Relaxed structures from a DFT study of the gas-phase ligand exchange AlH(CH3)2 + Zn(C2H5)2 → Al(C2H5)(CH3)2 + ZnH(C2H5)

They can include metastable forms and fragments. Learned potentials proposed many of the starting structures.

A free molecule (2 C, 6 H and 1 Zn atoms, singlet), relaxed in ωB97X-D3(BJ):
9
pbc="F F F"
Zn -1.467 -1.067 -0.485
C -0.143 0.371 -0.505
H -0.68 1.337 -0.471
H 0.367 0.358 -1.486
C 0.899 0.313 0.625
H 0.429 0.367 1.622
H 1.485 -0.621 0.598
H 1.621 1.146 0.567
H -2.511 -2.204 -0.466

The reactants' complex (1 Al, 6 C, 17 H and 1 Zn atoms, singlet), relaxed in ωB97X-D3(BJ):
25
pbc="F F F"
Al -0.7 0.172 -1.633
C 1.253 0.581 -1.437
H 1.702 0.934 -0.492
H 1.384 1.433 -2.131
H 1.891 -0.235 -1.818
C -1.831 1.413 -0.58
H -1.845 2.4 -1.076
H -2.877 1.067 -0.517
H -1.503 1.618 0.457
H -1.14 -0.313 -3.081
Zn 0.072 -0.37 0.691
C -0.921 -1.761 -0.448
H -1.816 -1.638 -1.089
H -1.391 -2.16 0.472
C 0.016 -2.812 -1.062
H 0.432 -2.465 -2.022
H 0.875 -3.025 -0.405
H -0.496 -3.769 -1.255
C 0.907 0.337 2.309
H 1.943 -0.044 2.348
H 0.403 -0.082 3.197
C 0.911 1.871 2.38
H 1.407 2.323 1.505
H 1.437 2.244 3.276
H -0.112 2.282 2.412
